Hexagonal Eu2Sc2CAs2 from first principles

Eu2Sc2CAs2 was built from Sr2Sc2CAs2 (P-6m2; itself a randomly generated crystal) by replacing Sr by Eu.

VASP relaxed the cell in PBEsol, with PBE PAW potentials (C, Sc_sv, As, Eu), a 520 eV cutoff, Gaussian smearing of 0.1 eV. That geometry also served for r2SCAN (VASP). A copy was also relaxed with the machine-learned potential SevenNet-l3i5.

Computing times, on virtual CPUs of a shared server
Method | k-points | One run
PBEsol (VASP) | 10×10×3 | 6.1 min on 8 CPUs
r2SCAN (VASP) | 10×10×3 | 74 min on 2 CPUs
SevenNet-l3i5 | n/a | under 1 s on 1 CPU
One run is the wall time to compute the 7-atom cell from scratch, at fixed geometry with those k-points, plus any analysis of its bands, orbitals and charges, which differs between methods.

The density of states is a broadened average over interpolated bands, and can be 20% or more from the value at the Fermi level itself. The orbitals' densities at the program's own Fermi level add up to more than the PBEsol density of states. Two such values in three are over 10% too low, and some by half. The formation energy's elemental references include diamond-cubic C. PBEsol: Without U the 4f levels lie too near the Fermi level. r2SCAN: Without U the 4f levels lie too near the Fermi level. The spins were started parallel, and another order may lie lower.

Property | PBEsol | SevenNet-l3i5 | r2SCAN
Formation energy (eV/atom) | −0.589 | −0.662 | n/a
Spin moment per atom (μB) | 1.99 | n/a | 2.00
Volume per atom (Å³) | 23.12 | 23.83 | n/a
Bulk modulus (GPa) | n/a | 66 | n/a
Density of states at E_F (states/eV per atom) | 0.96 | n/a | 0.74

It has no band gap in PBEsol, and the states at the Fermi level are mainly Eu f.

At 0 K, SevenNet-l3i5 finds no imaginary vibration in a supercell of 28 atoms.

The crystal is hexagonal (P-6m2). Its primitive cell in extended XYZ format, in Å:
7
Lattice="3.9499 0 0 -1.975 3.4207 0 0 0 11.9756" pbc="T T T"
C 1.975 1.14 0
Sc 1.975 1.14 5.988
Sc 0 2.28 0
As 0 2.28 7.58
As 0 2.28 4.396
Eu 1.975 1.14 2.567
Eu 1.975 1.14 9.408